Relaxed structures from a DFT study of these cases:
- HfCl4 adsorbed on a full inhibitor layer of diethyl sulfide (bound by Et2S → C4H9S* + ½ H2; 2.7 per nm²) on bare Cu(111)
- the reaction HfCl4 → HfCl3* + Cl* at a full inhibitor layer of diethyl sulfide (bound by Et2S → C4H9S* + ½ H2; 2.7 per nm²) on bare Cu(111)
- HfCl4 adsorbed on a full inhibitor layer of diethyl sulfide (bound by Et2S → C4H9S* + ½ H2; 2.7 per nm²), less one molecule per cell, on bare Cu(111)
- the reaction HfCl4 → HfCl3* + Cl* at a full inhibitor layer of diethyl sulfide (bound by Et2S → C4H9S* + ½ H2; 2.7 per nm²), less one molecule per cell, on bare Cu(111)

They can include metastable forms and reference structures, such as a clean host or a free molecule. Learned potentials proposed many of the starting structures, and made any amorphous part.

A slab (C12Cl4Cu108H27HfS3), relaxed in r2SCAN+rVV10 with the first 54 atoms held:
155
Lattice="13.0813 0 0 -6.5407 11.3288 0 0 0 25" pbc="T T F"
Cu 2.907 0 6
Cu 7.267 0 6
Cu 11.628 0 6
Cu 0.727 1.259 6
Cu 5.087 1.259 6
Cu 9.448 1.259 6
Cu -1.454 2.518 6
Cu 2.907 2.518 6
Cu 7.267 2.518 6
Cu 0.727 3.776 6
Cu 5.087 3.776 6
Cu 9.448 3.776 6
Cu -1.454 5.035 6
Cu 2.907 5.035 6
Cu 7.267 5.035 6
Cu -3.634 6.294 6
Cu 0.727 6.294 6
Cu 5.087 6.294 6
Cu -1.454 7.553 6
Cu 2.907 7.553 6
Cu 7.267 7.553 6
Cu -3.634 8.811 6
Cu 0.727 8.811 6
Cu 5.087 8.811 6
Cu -5.814 10.07 6
Cu -1.453 10.07 6
Cu 2.907 10.07 6
Cu 1.454 0 8.056
Cu 5.814 0 8.056
Cu 10.174 0 8.056
Cu -0.727 1.259 8.056
Cu 3.634 1.259 8.056
Cu 7.994 1.259 8.056
Cu 1.454 2.518 8.056
Cu 5.814 2.518 8.056
Cu 10.174 2.518 8.056
Cu -0.727 3.776 8.056
Cu 3.634 3.776 8.056
Cu 7.994 3.776 8.056
Cu -2.907 5.035 8.056
Cu 1.454 5.035 8.056
Cu 5.814 5.035 8.056
Cu -0.727 6.294 8.056
Cu 3.634 6.294 8.056
Cu 7.994 6.294 8.056
Cu -2.907 7.553 8.056
Cu 1.454 7.553 8.056
Cu 5.814 7.553 8.056
Cu -5.087 8.811 8.056
Cu -0.727 8.811 8.056
Cu 3.634 8.811 8.056
Cu -2.907 10.07 8.056
Cu 1.454 10.07 8.056
Cu 5.814 10.07 8.056
Cu 2.171 1.242 10.047
Cu 6.525 1.248 10.08
Cu 10.893 1.234 10.094
Cu 0.001 2.505 10.083
Cu 4.356 2.506 10.062
Cu 8.715 2.516 10.087
Cu 10.877 3.749 10.092
Cu 2.178 3.792 10.087
Cu 6.541 3.787 10.111
Cu -0.011 5.005 10.077
Cu 4.348 5.038 10.114
Cu 8.726 5.005 10.143
Cu -2.193 6.288 10.131
Cu 2.19 6.286 10.099
Cu 6.527 6.272 10.129
Cu -0.005 7.538 10.088
Cu 8.722 7.526 10.09
Cu 4.372 7.565 10.138
Cu -2.165 8.803 10.134
Cu 2.172 8.794 10.147
Cu 6.516 8.805 10.085
Cu -0.033 10.047 10.134
Cu 4.335 10.048 10.116
Cu -4.362 10.059 10.08
Cu -2.184 11.311 10.119
Cu 2.166 11.298 10.096
Cu 6.535 11.319 10.079
Cu 2.86 0.04 12.147
Cu 7.22 0.025 12.099
Cu 11.656 0.011 12.106
Cu 9.441 1.229 12.083
Cu 5.059 1.289 12.145
Cu -1.413 2.462 12.12
Cu 2.894 2.499 12.051
Cu 7.244 2.486 12.093
Cu 5.074 3.738 12.108
Cu -1.436 4.965 12.09
Cu 0.712 6.208 12.056
Cu 2.884 7.528 12.139
Cu 7.258 7.58 12.08
Cu -3.669 8.823 12.088
Cu 0.722 8.786 12.149
Cu -5.788 10.081 12.097
Cu 0.747 1.259 12.161
Cu 0.728 3.717 12.184
Cu 9.51 3.656 12.215
Cu 2.873 4.942 12.215
Cu 7.224 5.008 12.199
Cu -3.635 6.315 12.178
Cu 5.107 6.291 12.167
Cu -1.466 7.466 12.173
Cu 5.129 8.878 12.246
Cu 2.836 10.093 12.201
Cu -1.55 10.154 12.267
Cl 3.62 6.309 14.037
S -0.54 8.381 14.028
S 8.477 5.314 14.084
C 5.016 9.741 14.093
C 9.339 3.756 14.225
H 5.344 10.791 14.159
C -1.573 9.815 14.274
S 3.235 9.819 14.428
Hf 2.043 2.3 14.497
H -3.405 8.674 14.536
H 8.625 3.006 14.575
H 7.586 0.51 14.72
H 10.064 0.848 14.726
H -1.829 4.621 14.766
H -0.992 10.589 14.779
H 6.851 9.001 14.927
H 11.139 2.893 15.046
C -2.856 9.496 15.015
H -3.512 10.367 15.031
C 10.576 3.829 15.1
H 5.475 7.897 15.132
C 5.78 8.943 15.142
H 5.77 4.788 15.232
H 0.107 6.451 15.182
C 9.61 0.067 15.346
Cl 4.157 1.93 15.446
Cl 0.733 0.657 15.539
C -0.41 7.344 15.538
C 8.156 0.368 15.646
Cl 1.23 4.18 15.613
H 7.308 6.749 15.554
C 7.66 5.725 15.686
H -1.431 7.064 15.807
C 6.541 4.758 16.004
H 6.907 3.732 16.073
H -2.673 9.209 16.06
H 8.077 1.289 16.228
H 10.337 4.007 16.157
H 5.619 9.341 16.152
H 1.149 10.894 16.219
H 3.66 11.283 16.258
H 8.453 5.724 16.437
H 1.353 8.274 16.358
C 0.332 8.035 16.66
H 6.077 5.014 16.959
H -0.172 8.958 16.956
H 0.374 7.38 17.533

A slab (C12Cu108H27S3), relaxed in r2SCAN+rVV10 with the first 54 atoms held:
150
Lattice="13.0813 0 0 -6.5407 11.3288 0 0 0 25" pbc="T T F"
Cu 2.907 0 6
Cu 7.267 0 6
Cu 11.628 0 6
Cu 0.727 1.259 6
Cu 5.087 1.259 6
Cu 9.448 1.259 6
Cu -1.454 2.518 6
Cu 2.907 2.518 6
Cu 7.267 2.518 6
Cu 0.727 3.776 6
Cu 5.087 3.776 6
Cu 9.448 3.776 6
Cu -1.454 5.035 6
Cu 2.907 5.035 6
Cu 7.267 5.035 6
Cu -3.634 6.294 6
Cu 0.727 6.294 6
Cu 5.087 6.294 6
Cu -1.454 7.553 6
Cu 2.907 7.553 6
Cu 7.267 7.553 6
Cu -3.634 8.811 6
Cu 0.727 8.811 6
Cu 5.087 8.811 6
Cu -5.814 10.07 6
Cu -1.453 10.07 6
Cu 2.907 10.07 6
Cu 1.454 0 8.056
Cu 5.814 0 8.056
Cu 10.174 0 8.056
Cu -0.727 1.259 8.056
Cu 3.634 1.259 8.056
Cu 7.994 1.259 8.056
Cu 1.454 2.518 8.056
Cu 5.814 2.518 8.056
Cu 10.174 2.518 8.056
Cu -0.727 3.776 8.056
Cu 3.634 3.776 8.056
Cu 7.994 3.776 8.056
Cu -2.907 5.035 8.056
Cu 1.454 5.035 8.056
Cu 5.814 5.035 8.056
Cu -0.727 6.294 8.056
Cu 3.634 6.294 8.056
Cu 7.994 6.294 8.056
Cu -2.907 7.553 8.056
Cu 1.454 7.553 8.056
Cu 5.814 7.553 8.056
Cu -5.087 8.811 8.056
Cu -0.727 8.811 8.056
Cu 3.634 8.811 8.056
Cu -2.907 10.07 8.056
Cu 1.454 10.07 8.056
Cu 5.814 10.07 8.056
Cu 6.529 1.243 10.078
Cu 10.887 1.245 10.085
Cu 2.173 1.253 10.085
Cu -0.01 2.51 10.087
Cu 4.35 2.505 10.086
Cu 8.713 2.516 10.097
Cu 2.173 3.766 10.089
Cu 6.537 3.784 10.117
Cu 10.868 3.756 10.103
Cu -0.013 5.016 10.081
Cu 4.35 5.027 10.089
Cu 8.709 5 10.144
Cu -2.183 6.289 10.113
Cu 2.178 6.285 10.08
Cu 6.544 6.269 10.115
Cu -0.004 7.538 10.101
Cu 8.715 7.533 10.086
Cu 4.373 7.564 10.114
Cu -2.164 8.805 10.14
Cu 2.171 8.809 10.136
Cu 6.517 8.804 10.096
Cu -0.025 10.043 10.141
Cu 4.346 10.043 10.132
Cu -4.364 10.058 10.084
Cu -2.179 11.303 10.113
Cu 2.176 11.297 10.113
Cu 6.536 11.316 10.081
Cu 2.86 0.02 12.115
Cu 7.244 0.019 12.108
Cu 11.645 0.024 12.091
Cu 9.449 1.245 12.102
Cu 0.726 1.257 12.134
Cu 5.061 1.29 12.126
Cu -1.43 2.482 12.122
Cu 2.888 2.51 12.133
Cu 7.234 2.488 12.089
Cu 0.727 3.744 12.136
Cu 5.051 3.763 12.128
Cu -1.439 4.984 12.104
Cu 2.9 5 12.144
Cu 0.752 6.212 12.095
Cu 5.06 6.265 12.115
Cu 9.442 6.295 12.121
Cu 2.909 7.484 12.104
Cu 7.265 7.55 12.094
Cu -3.678 8.807 12.095
Cu -5.815 10.077 12.111
Cu 7.214 5.028 12.245
Cu -1.478 7.462 12.179
Cu 0.752 8.775 12.161
Cu 2.881 10.085 12.231
Cu 9.486 3.713 12.251
Cu 5.13 8.792 12.26
Cu -1.532 10.163 12.278
S -0.539 8.36 14.03
C 9.195 3.681 14.235
C 5.055 9.214 14.223
C -1.497 9.842 14.29
S 8.123 5.127 14.353
S 3.291 9.566 14.417
H 5.571 10.158 14.43
H 8.578 2.813 14.486
H -3.407 8.838 14.56
H 7.902 0.452 14.722
H 5.238 4.158 14.76
H -0.863 10.582 14.783
H 10.405 0.497 14.949
H -2.064 4.648 14.897
H 11.037 2.896 15.024
H 5.03 7.175 14.959
H 6.61 7.962 15.003
C -2.797 9.617 15.037
H -3.388 10.536 15.037
C 10.404 3.779 15.15
H 6.327 2.833 15.166
H 0.105 6.418 15.183
C 5.539 8.121 15.162
C 5.926 3.785 15.523
C -0.421 7.308 15.54
C 3.262 11.071 15.465
C 8.381 0.219 15.681
C 7.025 4.791 15.796
H -1.443 7.023 15.797
H 6.621 5.763 16.083
H -2.638 9.32 16.083
H 10.128 3.851 16.211
H 5.383 8.375 16.22
H 1.238 10.793 16.188
H 8.377 1.127 16.288
H 5.353 3.591 16.434
H 1.324 8.252 16.387
H 3.75 10.806 16.406
H 7.702 4.461 16.588
C 0.3 8.004 16.674
H -0.213 8.925 16.958
H 0.333 7.355 17.552
